Relaxed structures from a DFT study of interstitial H in amorphous InGaZnO4

They can include metastable forms and reference structures, such as a clean host or a free molecule. Learned potentials proposed many of the starting structures, and made any amorphous part.

A periodic cell (24 Ga, 24 In, 96 O and 24 Zn atoms), relaxed in r2SCAN:
168
Lattice="12.9229 0 0 0 12.9229 0 0 0 12.9229" pbc="T T T"
Ga 11.23 1.994 0.047
O 9.78 3.115 0.039
O 1.88 6.821 0.03
O 5.825 0.646 0.11
O 8.438 8.386 0.081
Ga 6.994 5.005 0.158
Ga 12.714 10.802 0.295
In 3.791 0.444 0.642
O 8.81 5.441 0.641
O 10.804 0.26 0.84
O 1.66 3.918 0.781
O 11.224 9.906 0.79
O 6.349 10.469 0.815
Ga 9.405 7.143 1.194
In 6.677 8.454 1.207
Ga 3.386 4.302 1.279
O 3.41 11.029 1.347
O 4.647 8.018 1.38
O 8.046 12.758 1.483
O 0.384 11.835 1.622
Ga 0.161 0.748 1.687
O 12.107 2.358 1.689
O 6.942 3.855 1.732
O 2.074 0.945 1.914
Zn 6.576 0.931 1.902
Ga 1.792 6.977 1.885
In 12.834 4.398 1.953
Ga 5.188 11.076 2.048
In 9.091 3.831 2.082
Ga 9.643 0.059 2.268
O 3.178 5.821 2.366
O 7.525 7.107 2.485
O 4.92 12.811 2.52
O 4.013 3.197 2.648
Zn 2.125 11.849 2.562
O 10.321 7.669 2.676
O 2.187 8.611 2.679
Zn 10.931 9.524 2.682
O 0.369 6.301 2.79
O 10.941 4.396 2.915
Ga 4.001 8.552 3
O 9.461 1.753 3.224
Ga 5.8 3.474 3.163
O 10.364 11.632 3.279
O 5.214 9.89 3.416
O 12.693 0.75 3.596
O 6.392 1.797 3.678
In 2.202 2.267 3.665
O 0.585 3.494 3.842
In 11.473 2.433 3.857
Zn 10.693 6.172 3.91
Ga 7.295 6.168 4.049
O 5.831 5.008 4.146
O 8.809 5.091 4.12
Zn 4.091 5.789 4.072
O 12.222 9.807 4.137
Zn 1.275 9.433 4.195
O 1.637 11.332 4.285
Zn 5.015 0.495 4.422
O 4.393 7.699 4.566
In 12.365 11.913 4.575
Zn 8.063 1.414 4.723
Zn 0.883 6.234 4.703
O 8.224 9.735 4.678
O 3.214 1.042 4.831
Zn 9.23 11.327 4.812
Zn 6.249 9.178 4.901
O 2.686 5.656 5.441
O 12.178 5.569 5.488
O 7.214 7.348 5.498
O 10.438 7.523 5.513
O 1.142 8.05 5.617
Zn 9.351 4.068 5.699
Ga 8.809 8.342 5.691
Zn 11.973 8.688 5.701
O 8.051 12.634 5.739
O 4.865 12.141 5.826
O 11.068 2.917 5.863
O 7.887 2.858 5.956
Zn 12.902 3.849 5.975
Zn 3.11 7.631 6.01
In 2.702 12.25 5.987
O 10.797 11.91 6.072
O 1.759 3.067 6.399
O 0.615 12.788 6.427
O 2.566 10.275 6.728
Zn 6.477 11.719 6.706
Ga 2.873 4.469 6.843
O 5.966 9.703 6.788
Zn 11.064 6.168 6.935
O 4.548 3.831 7.296
O 12.261 9.676 7.371
O 9.764 4.802 7.526
O 8.696 8.677 7.501
Zn 1.218 9.197 7.454
In 9.301 12.494 7.527
Zn 4.209 9.914 7.574
Ga 7.663 2.306 7.658
O 4.05 7.799 7.72
In 1.004 1.617 7.777
In 6.646 8.032 7.837
In 12.247 11.773 7.763
O 2.906 0.624 7.862
O 6.293 1.113 7.91
O 12.782 3.542 8.145
O 9.249 1.52 8.212
In 10.845 2.85 8.228
In 4.437 1.985 8.271
O 2.258 5.443 8.309
O 11.369 7.247 8.439
O 7.53 11.747 8.501
O 12.034 0.923 8.56
Zn 5.797 4.65 8.628
O 6.997 6.159 8.617
In 10.415 9.138 8.626
O 10.404 11.271 8.838
O 7.496 3.606 8.946
Ga 8.638 5.106 9.002
Ga 2.939 7.047 8.97
O 1.424 8.148 9.12
Zn 0.779 4.671 9.323
O 4.074 10.827 9.283
O 0.837 11.703 9.441
Ga 6.462 12.905 9.589
Ga 12.667 7.514 9.681
In 2.891 12.534 9.807
O 6.251 8.67 9.882
O 4.75 0.746 10.018
O 4.726 3.55 9.992
O 1.546 1.464 10.096
O 10.15 3.794 10.091
Zn 8.221 10.746 10.107
O 9.069 9.003 10.306
O 11.876 9.002 10.449
In 12.633 0.429 10.528
O 3.782 6.475 10.505
Ga 5.19 10.052 10.512
O 8.918 6.015 10.577
O 12.858 5.957 10.563
Zn 0.405 10.24 10.557
O 7.395 1.085 10.756
O 6.414 11.399 10.882
In 8.779 2.545 11.029
O 1.889 4.317 11.021
Ga 3.729 4.678 10.992
In 7.636 7.557 11.016
O 10.581 1.117 11.265
In 5.617 2.144 11.527
O 11.989 11.639 11.673
O 4.063 9.287 11.792
O 7.066 3.656 11.851
In 10.447 5.225 11.851
O 8.995 11.246 11.897
O 2.941 12.226 11.915
In 1.736 2.451 12.018
In 10.304 9.081 12.032
Ga 10.323 12.39 12.127
Ga 0.838 5.5 12.16
O 1.168 9.917 12.344
O 0.083 1.319 12.502
O 6.34 6.7 12.496
In 4.107 7.205 12.478
O 3.703 2.316 12.58
Ga 2.895 10.489 12.566
O 4.309 4.996 12.746
O 10.735 7.124 12.702
Zn 7.22 11.942 12.719
O 12.257 4.638 12.804

A periodic cell (24 Ga, 24 In, 96 O and 24 Zn atoms), relaxed in r2SCAN:
168
Lattice="12.9229 0 0 0 12.9229 0 0 0 12.9229" pbc="T T T"
O 5.757 0.62 0.009
O 4.554 5.062 0.011
Ga 11.19 2.101 0.113
O 1.916 6.862 0.053
O 8.443 8.317 0.136
O 9.691 3.175 0.194
Ga 12.779 10.78 0.407
In 3.802 0.566 0.753
O 1.683 4.06 0.805
O 11.339 9.766 0.849
O 10.939 0.282 0.99
Ga 9.394 6.938 1.029
O 6.498 10.489 0.967
O 8.109 5.536 1.126
O 8.193 0.032 1.222
In 6.708 8.434 1.278
Ga 3.462 4.203 1.357
O 4.622 8.202 1.39
O 3.47 11.331 1.418
Zn 6.75 1.227 1.578
Ga 0.069 0.733 1.7
O 12.086 2.407 1.748
O 0.455 11.835 1.713
O 1.988 1.084 1.886
Ga 1.855 6.924 1.919
In 12.762 4.412 2.013
Ga 5.275 11.187 2.074
In 8.895 3.795 2.176
Ga 9.625 0.073 2.319
O 6.948 2.952 2.387
O 3.243 5.79 2.376
O 5.32 0.055 2.519
O 10.098 7.529 2.599
O 2.173 8.602 2.649
Zn 10.79 9.365 2.677
O 0.399 6.291 2.819
Zn 2.142 12.068 2.818
O 3.924 3.129 2.852
O 10.815 4.379 2.956
Ga 3.981 8.699 3.033
O 6.852 7.653 3.169
O 10.251 11.546 3.257
O 9.38 1.636 3.406
O 12.586 0.706 3.621
O 5.005 10.16 3.56
Ga 5.638 3.238 3.678
In 2.124 2.227 3.782
In 11.381 2.401 3.901
O 0.505 3.471 3.895
Zn 10.541 6.146 3.945
Zn 4.071 5.872 4.099
Zn 1.096 9.307 4.072
O 12.054 9.682 4.115
O 5.755 4.984 4.2
O 8.701 5.143 4.173
Ga 7.167 6.179 4.233
Zn 4.902 0.156 4.351
O 2.945 0.476 4.414
O 1.418 11.17 4.353
In 12.233 11.821 4.524
O 4.328 7.782 4.579
Zn 6.284 9.017 4.703
Zn 0.88 6.212 4.75
O 8.236 9.644 4.8
Zn 9.181 11.267 4.833
Zn 7.847 1.415 4.882
O 5.76 1.855 4.888
O 12.189 5.552 5.549
O 2.694 5.676 5.507
O 10.397 7.463 5.559
O 1.069 8.034 5.623
Zn 9.403 4.119 5.728
Zn 11.923 8.649 5.743
O 7.979 12.558 5.737
O 7.222 7.196 5.804
O 11.089 2.946 5.922
Zn 0.024 3.819 5.945
Ga 8.77 8.271 5.858
Zn 3.07 7.737 6.028
In 2.495 12.081 6.042
O 7.98 2.912 6.06
O 10.752 11.856 6.094
O 1.873 2.959 6.247
O 4.798 12.385 6.152
O 0.534 12.796 6.474
O 5.92 9.676 6.669
O 2.6 10.12 6.735
Zn 6.509 11.552 6.695
Ga 2.951 4.39 6.821
In 4.706 1.513 6.971
Zn 11.117 6.16 7.003
O 4.584 3.62 7.203
O 12.232 9.664 7.409
Zn 1.17 9.139 7.464
In 9.261 12.483 7.523
O 9.767 4.829 7.594
Zn 4.249 9.933 7.634
O 2.916 0.603 7.741
O 4.104 7.776 7.732
O 8.671 8.596 7.659
In 1.063 1.618 7.809
Ga 7.803 2.35 7.769
In 6.501 7.963 7.787
In 12.21 11.791 7.826
O 6.471 1.131 7.936
O 12.917 3.556 8.114
O 9.366 1.498 8.221
In 10.937 2.856 8.258
O 2.428 5.329 8.352
O 7.538 11.722 8.524
O 12.08 0.959 8.638
Zn 5.732 4.396 8.634
O 6.818 6.077 8.619
O 11.382 7.203 8.554
In 10.434 9.112 8.679
Ga 8.485 5.231 8.891
O 10.367 11.257 8.876
Ga 3.015 6.984 8.97
O 7.598 3.599 9.096
O 1.469 8.042 9.075
O 4.116 10.901 9.284
Zn 0.942 4.603 9.379
O 0.838 11.745 9.474
Ga 6.512 0.036 9.593
Ga 12.74 7.514 9.734
O 6.22 8.701 9.826
In 2.996 12.697 9.789
O 4.835 0.727 10.005
O 1.579 1.515 10.115
Zn 8.354 10.817 10.127
O 4.822 3.701 10.182
O 10.394 3.663 10.202
O 9.112 9.011 10.369
O 8.897 5.973 10.528
O 11.947 8.99 10.528
Ga 5.252 10.136 10.502
In 12.662 0.467 10.606
O 12.884 5.907 10.608
O 3.726 6.563 10.62
Zn 0.404 10.329 10.649
O 7.467 1.147 10.759
In 7.647 7.607 10.931
O 6.541 11.397 10.919
O 1.996 4.34 11.102
In 8.784 2.658 11.152
Ga 3.831 4.783 11.158
O 10.55 1.14 11.417
In 5.582 2.126 11.426
In 10.817 5.325 11.399
O 4.098 9.528 11.844
O 12.041 11.67 11.798
O 2.876 12.45 11.941
O 9.143 11.169 11.976
In 1.793 2.439 12.076
O 7.013 3.599 12.116
In 10.303 9.128 12.098
Ga 0.945 5.421 12.291
Ga 10.365 12.427 12.284
O 6.238 6.939 12.365
O 1.257 9.989 12.404
O 0.062 1.431 12.518
In 4.022 7.476 12.485
O 10.645 7.004 12.589
Ga 2.919 10.736 12.62
Zn 7.252 11.921 12.719
O 3.735 2.503 12.773
O 12.267 4.658 12.835
Ga 6.615 5.174 12.885

A periodic cell (24 Ga, 24 In, 96 O and 24 Zn atoms), relaxed in r2SCAN:
168
Lattice="12.9229 0 0 0 12.9229 0 0 0 12.9229" pbc="T T T"
O 5.777 0.629 0.023
O 4.575 5.088 0.015
Ga 11.202 2.065 0.149
O 1.923 6.867 0.084
O 9.713 3.158 0.212
O 8.541 8.39 0.386
Ga 12.732 10.741 0.352
In 3.806 0.545 0.726
O 1.704 4.047 0.834
O 11.313 9.744 0.847
O 6.456 10.474 0.922
O 10.894 0.267 0.983
Ga 9.451 6.954 1.14
O 8.142 5.547 1.17
In 6.731 8.434 1.293
O 3.474 11.248 1.33
O 8.132 12.875 1.326
Ga 3.483 4.241 1.37
O 4.647 8.176 1.395
Zn 6.737 1.206 1.614
Ga 0.105 0.714 1.729
O 0.396 11.805 1.659
O 12.119 2.377 1.768
O 2.055 0.935 2.029
In 12.784 4.397 2.033
Ga 1.856 6.945 1.951
Ga 5.255 11.157 2.047
In 8.917 3.795 2.194
Ga 9.622 0.028 2.34
O 6.968 2.961 2.342
O 3.253 5.814 2.402
O 5.201 0.028 2.504
Zn 2.103 11.822 2.599
O 10.222 7.519 2.694
O 2.189 8.622 2.693
Zn 10.842 9.403 2.718
O 3.953 3.144 2.833
O 0.407 6.283 2.836
O 10.839 4.346 2.971
Ga 4.01 8.654 3.045
O 6.848 7.65 3.202
O 10.278 11.512 3.281
O 9.407 1.605 3.415
O 5.011 10.141 3.541
O 12.61 0.694 3.633
Ga 5.675 3.223 3.653
In 2.159 2.241 3.78
In 11.397 2.386 3.916
O 0.528 3.462 3.91
Zn 10.621 6.123 4.008
Zn 4.085 5.842 4.133
O 5.776 4.964 4.205
O 8.73 5.145 4.178
Ga 7.186 6.167 4.245
Zn 1.2 9.375 4.182
O 12.156 9.75 4.159
Zn 4.89 0.127 4.347
O 1.585 11.281 4.31
O 4.339 7.76 4.604
In 12.281 11.858 4.607
Zn 6.304 9.035 4.686
O 5.869 1.801 4.803
Zn 0.874 6.222 4.764
O 8.246 9.626 4.822
Zn 7.889 1.388 4.859
Zn 9.2 11.247 4.854
O 3.172 0.973 4.974
O 12.152 5.564 5.529
O 2.679 5.68 5.519
O 10.416 7.503 5.622
Zn 9.398 4.108 5.734
O 1.072 8.039 5.656
O 7.994 12.538 5.749
O 7.253 7.138 5.847
Zn 11.928 8.694 5.767
O 11.09 2.933 5.933
Ga 8.771 8.263 5.898
O 7.995 2.886 6.045
Zn 12.909 3.84 5.986
Zn 3.062 7.716 6.04
O 10.744 11.841 6.126
In 2.515 12.134 6.075
O 4.798 12.299 6.132
O 1.77 3.052 6.388
O 0.503 12.743 6.452
O 5.902 9.664 6.628
O 2.559 10.144 6.725
Zn 6.513 11.546 6.694
In 4.598 1.533 6.796
Ga 2.916 4.432 6.875
Zn 11.111 6.17 7.025
O 4.559 3.653 7.176
Zn 1.168 9.156 7.51
O 12.223 9.658 7.463
In 9.247 12.469 7.544
O 9.765 4.826 7.589
Zn 4.237 9.978 7.584
Ga 7.728 2.309 7.735
O 4.077 7.784 7.739
In 6.443 7.951 7.735
O 8.632 8.607 7.694
O 2.881 0.61 7.789
O 6.337 1.152 7.898
In 1.036 1.651 7.854
In 12.189 11.78 7.857
O 9.305 1.489 8.234
O 12.83 3.584 8.199
In 10.886 2.837 8.271
O 2.39 5.379 8.394
O 7.497 11.745 8.523
O 12.061 0.947 8.637
Zn 5.714 4.372 8.63
O 11.36 7.195 8.585
In 10.393 9.098 8.727
O 6.845 6.153 8.771
Ga 8.509 5.183 8.909
O 10.331 11.242 8.906
O 7.535 3.609 9.016
Ga 2.995 7.025 9.008
O 1.444 8.077 9.136
O 4.082 10.924 9.254
Zn 0.902 4.631 9.408
O 0.817 11.753 9.483
Ga 6.458 0.063 9.569
O 6.144 8.738 9.741
Ga 12.706 7.521 9.771
In 2.983 12.719 9.789
O 4.81 0.727 10.086
O 1.542 1.547 10.128
Zn 8.287 10.794 10.13
O 4.81 3.711 10.193
O 10.336 3.664 10.205
O 9.012 8.968 10.408
O 8.913 5.933 10.544
O 11.877 8.988 10.549
Ga 5.218 10.159 10.469
In 12.656 0.469 10.622
O 3.75 6.58 10.632
Zn 0.351 10.314 10.613
O 7.446 1.171 10.727
O 12.862 5.926 10.656
In 7.524 7.488 10.686
O 6.503 11.409 10.911
O 1.996 4.373 11.123
In 8.79 2.631 11.187
Ga 3.834 4.801 11.169
O 10.572 1.141 11.422
In 5.584 2.147 11.445
In 10.797 5.296 11.454
O 4.073 9.5 11.796
O 12.011 11.663 11.772
O 2.836 12.444 11.934
O 9.098 11.185 11.966
In 1.782 2.47 12.07
O 7.033 3.624 12.104
In 10.206 9.084 12.136
Ga 0.938 5.444 12.315
O 6.312 6.964 12.345
Ga 10.347 12.413 12.268
O 1.223 9.965 12.361
In 4.046 7.469 12.498
Ga 2.889 10.705 12.539
O 0.099 1.387 12.569
O 10.637 6.972 12.637
Zn 7.237 11.912 12.72
O 3.723 2.486 12.774
O 12.287 4.622 12.852
Ga 6.684 5.203 12.893

A periodic cell (24 Ga, 1 H, 24 In, 96 O and 24 Zn atoms, charge +1), relaxed in r2SCAN:
169
Lattice="12.9229 0 0 0 12.9229 0 0 0 12.9229" pbc="T T T"
O 5.767 0.641 0.011
O 1.808 6.915 0.104
Ga 11.256 2.045 0.17
O 9.777 3.147 0.205
Ga 12.786 10.765 0.318
In 3.804 0.538 0.714
O 1.653 4.035 0.844
O 8.796 8.547 0.838
O 11.396 9.73 0.838
O 6.492 10.442 0.903
O 10.906 0.256 0.975
O 8.498 5.543 1.131
O 8.151 0.032 1.224
Ga 9.68 6.981 1.172
In 6.796 8.379 1.277
O 3.494 11.233 1.325
Ga 3.437 4.308 1.352
O 4.694 8.148 1.404
Zn 6.717 1.237 1.592
O 0.405 11.79 1.678
Ga 0.132 0.695 1.787
O 12.143 2.343 1.805
O 2.068 0.923 2.05
Ga 1.794 6.992 1.96
Ga 5.286 11.131 2.024
In 12.805 4.36 2.078
In 8.963 3.737 2.232
Ga 9.59 0.09 2.302
O 7.013 2.946 2.395
O 5.226 0.006 2.49
O 3.135 5.826 2.458
H 11.682 7.154 2.512
Zn 2.133 11.798 2.602
O 10.724 7.335 2.691
O 2.184 8.657 2.691
Zn 10.892 9.838 2.665
O 3.95 3.188 2.802
O 0.305 6.341 2.83
O 10.865 4.295 3.041
Ga 4.019 8.643 3.03
O 6.915 7.623 3.213
O 10.2 11.586 3.28
O 9.405 1.632 3.41
O 5.031 10.128 3.524
Ga 5.664 3.238 3.636
O 12.617 0.687 3.679
In 2.194 2.266 3.768
O 0.55 3.475 3.949
In 11.405 2.362 3.967
Zn 4.055 5.839 4.144
O 5.753 4.966 4.23
O 8.729 5.138 4.22
Zn 10.617 5.952 4.218
Zn 1.202 9.404 4.193
O 12.141 9.827 4.178
Zn 4.872 0.121 4.325
Ga 7.165 6.152 4.277
O 1.617 11.298 4.327
O 4.33 7.753 4.594
Zn 6.334 9.053 4.649
In 12.353 11.899 4.732
O 5.836 1.808 4.789
Zn 0.851 6.219 4.784
O 8.295 9.605 4.789
Zn 7.842 1.381 4.854
Zn 9.19 11.26 4.892
O 3.166 0.991 4.987
O 2.641 5.694 5.53
O 12.146 5.56 5.613
O 1.019 8.051 5.631
O 10.396 7.473 5.652
Zn 11.892 8.693 5.737
Zn 9.333 4.099 5.818
O 7.97 12.54 5.76
O 7.263 7.122 5.872
Ga 8.764 8.272 5.925
O 11.066 2.934 5.968
Zn 12.902 3.83 6.041
Zn 3.038 7.76 6.017
O 7.963 2.851 6.068
In 2.544 12.115 6.103
O 4.778 12.288 6.109
O 10.728 11.872 6.153
O 1.753 3.057 6.44
O 0.513 12.696 6.5
O 5.889 9.653 6.591
O 2.545 10.096 6.722
Zn 6.48 11.541 6.701
In 4.572 1.55 6.765
Ga 2.887 4.457 6.895
Zn 11.071 6.165 7.109
O 4.533 3.676 7.173
Zn 1.119 9.151 7.508
O 12.166 9.637 7.461
Zn 4.232 9.949 7.588
In 9.212 12.465 7.566
O 9.726 4.812 7.658
O 4.051 7.772 7.719
In 6.414 7.923 7.688
O 8.603 8.677 7.7
O 2.881 0.605 7.79
Ga 7.682 2.27 7.754
O 6.289 1.119 7.888
In 1.042 1.651 7.892
In 12.158 11.765 7.901
O 12.787 3.577 8.238
O 9.27 1.481 8.278
In 10.86 2.811 8.256
O 2.348 5.397 8.409
O 7.46 11.734 8.527
Zn 5.68 4.343 8.627
O 12.053 0.943 8.651
O 11.236 7.159 8.698
O 6.983 6.187 8.841
In 10.359 9.108 8.752
O 10.292 11.245 8.937
O 7.438 3.569 9.021
Ga 2.948 7.056 9.003
Ga 8.563 5.018 9.126
O 1.364 8.073 9.143
O 4.05 10.927 9.245
Zn 0.855 4.656 9.416
O 0.808 11.74 9.478
Ga 6.411 0.045 9.575
O 6.063 8.77 9.647
Ga 12.635 7.517 9.828
In 2.986 12.722 9.795
O 4.793 0.75 10.11
O 1.553 1.534 10.123
O 10.118 3.789 10.133
Zn 8.249 10.78 10.125
O 4.804 3.752 10.225
O 8.948 8.926 10.453
Ga 5.168 10.15 10.47
In 12.683 0.452 10.626
O 3.737 6.633 10.6
In 7.411 7.511 10.553
O 11.837 9.027 10.555
Zn 0.379 10.279 10.591
O 7.422 1.121 10.731
O 12.795 5.909 10.691
O 6.471 11.383 10.913
O 8.626 5.753 10.954
O 1.922 4.375 11.11
Ga 3.759 4.844 11.133
In 8.813 2.499 11.241
O 10.58 1.147 11.409
In 5.58 2.187 11.455
In 10.777 5.25 11.543
O 4.082 9.45 11.812
O 12.015 11.675 11.77
O 2.835 12.422 11.935
O 9.109 11.17 11.954
In 1.795 2.477 12.062
O 7.123 3.562 12.159
In 10.162 9.146 12.167
Ga 0.906 5.442 12.345
O 1.247 9.959 12.335
Ga 10.349 12.414 12.259
O 6.514 6.955 12.4
Ga 7.438 5.298 12.513
Ga 2.919 10.68 12.536
O 0.104 1.403 12.552
O 10.681 7.047 12.554
In 4.01 7.392 12.553
Zn 7.199 11.929 12.703
O 3.722 2.486 12.777
O 12.245 4.641 12.921
O 4.263 5.227 12.875

A periodic cell (24 Ga, 1 H, 24 In, 96 O and 24 Zn atoms, charge +1), relaxed in HSE06:
169
Lattice="12.9229 0 0 0 12.9229 0 0 0 12.9229" pbc="T T T"
O 5.754 0.62 0.041
O 12.227 4.664 0.014
O 1.803 6.907 0.107
Ga 11.267 2.03 0.166
O 9.782 3.12 0.234
Ga 12.787 10.768 0.301
In 3.787 0.498 0.709
O 1.641 4.045 0.844
O 8.767 8.51 0.766
O 11.393 9.744 0.829
O 6.485 10.408 0.92
O 10.911 0.249 0.966
O 8.514 5.53 1.143
Ga 9.682 6.977 1.145
O 8.147 0.018 1.242
In 6.79 8.353 1.288
O 3.481 11.213 1.316
Ga 3.418 4.312 1.362
O 4.686 8.141 1.393
Zn 6.707 1.207 1.622
O 0.402 11.787 1.662
Ga 0.126 0.679 1.825
O 12.162 2.321 1.793
Ga 1.786 6.98 1.959
Ga 5.266 11.092 2.022
O 2.06 0.905 2.06
In 12.799 4.341 2.079
In 8.964 3.729 2.232
Ga 9.599 0.1 2.29
O 7.021 2.934 2.407
O 3.137 5.831 2.46
H 11.683 7.127 2.479
O 5.206 12.887 2.479
Zn 2.12 11.779 2.599
O 10.729 7.295 2.658
O 2.179 8.636 2.703
Zn 10.931 9.909 2.658
O 3.946 3.211 2.823
O 0.305 6.318 2.822
O 10.862 4.259 3.037
Ga 4.013 8.606 3.027
O 6.894 7.588 3.202
O 10.198 11.613 3.282
O 9.409 1.632 3.395
O 5.01 10.096 3.52
Ga 5.675 3.243 3.641
O 12.576 0.664 3.683
In 2.204 2.258 3.751
O 0.555 3.441 3.924
In 11.399 2.35 3.958
Zn 4.063 5.814 4.145
O 8.746 5.15 4.241
Zn 10.625 5.949 4.195
Zn 1.214 9.408 4.205
O 12.15 9.854 4.187
Zn 4.858 0.104 4.303
O 5.773 4.959 4.26
Ga 7.182 6.154 4.306
O 1.617 11.302 4.335
O 4.323 7.727 4.591
Zn 6.321 9.025 4.651
O 8.285 9.635 4.668
Zn 7.844 1.375 4.834
O 5.833 1.786 4.757
Zn 0.833 6.224 4.782
In 12.354 11.904 4.769
Zn 9.171 11.288 4.881
O 3.144 0.966 4.968
O 2.622 5.667 5.522
O 12.135 5.55 5.606
O 10.423 7.498 5.626
O 1.027 8.05 5.638
Zn 11.92 8.711 5.746
Zn 9.354 4.079 5.82
Ga 8.818 8.348 5.817
O 7.964 12.551 5.78
O 7.315 7.204 5.855
O 7.966 2.847 6.031
O 11.063 2.901 5.954
Zn 12.857 3.807 6.032
Zn 3.052 7.697 6.029
In 2.527 12.105 6.114
O 4.785 12.296 6.101
O 10.719 11.88 6.162
O 1.684 3.03 6.436
O 0.503 12.694 6.509
O 5.884 9.66 6.611
In 4.548 1.48 6.698
Zn 6.476 11.531 6.706
O 2.535 10.129 6.752
Ga 2.811 4.426 6.877
O 4.417 3.562 7.086
Zn 11.044 6.175 7.095
O 8.693 8.953 7.544
Zn 1.13 9.147 7.523
O 12.183 9.671 7.465
Zn 4.205 9.871 7.638
In 9.214 12.48 7.564
Ga 7.709 2.316 7.727
O 9.77 4.772 7.668
O 3.986 7.797 7.743
In 6.65 8.079 7.73
O 2.868 0.587 7.786
In 1.036 1.639 7.903
In 12.153 11.784 7.913
O 6.217 1.303 7.961
O 9.268 1.502 8.253
In 10.858 2.822 8.283
O 12.778 3.559 8.265
O 2.358 5.36 8.418
O 7.437 11.823 8.524
Zn 5.498 3.796 8.616
O 12.055 0.948 8.664
O 11.224 7.199 8.668
In 10.383 9.153 8.732
O 7.39 6.489 8.848
O 7.388 3.69 8.909
O 10.29 11.287 8.944
Ga 2.926 7.037 9.007
Ga 8.579 5.071 9.121
O 1.336 8.039 9.143
O 4.07 10.933 9.264
Zn 0.841 4.656 9.425
O 0.799 11.748 9.476
Ga 6.408 0.102 9.589
O 6.123 8.803 9.686
Ga 12.605 7.512 9.828
In 3.001 12.72 9.791
O 1.574 1.522 10.117
O 10.092 3.789 10.147
Zn 8.266 10.83 10.124
O 4.788 0.75 10.153
O 4.744 3.675 10.315
O 8.987 8.971 10.425
O 11.838 9.035 10.548
Ga 5.197 10.171 10.483
In 12.698 0.458 10.62
O 3.718 6.623 10.607
In 7.482 7.555 10.642
Zn 0.382 10.28 10.584
O 7.408 1.202 10.715
O 12.768 5.905 10.689
O 6.497 11.41 10.923
O 8.639 5.717 11.037
O 1.903 4.376 11.123
Ga 3.735 4.851 11.148
In 8.814 2.519 11.294
O 10.565 1.151 11.413
In 5.575 2.161 11.538
In 10.766 5.251 11.557
O 4.096 9.446 11.808
O 12.029 11.69 11.762
O 2.84 12.402 11.929
In 1.804 2.475 12.048
O 9.128 11.174 11.965
O 7.111 3.554 12.193
In 10.176 9.15 12.156
Ga 10.365 12.419 12.248
O 1.246 9.959 12.327
Ga 0.889 5.441 12.354
O 6.51 6.94 12.413
O 0.096 1.443 12.498
Ga 7.447 5.289 12.532
O 10.692 7.063 12.537
In 4.008 7.389 12.549
Ga 2.921 10.662 12.523
Zn 7.222 11.881 12.739
O 3.693 2.451 12.823
O 4.242 5.222 12.881
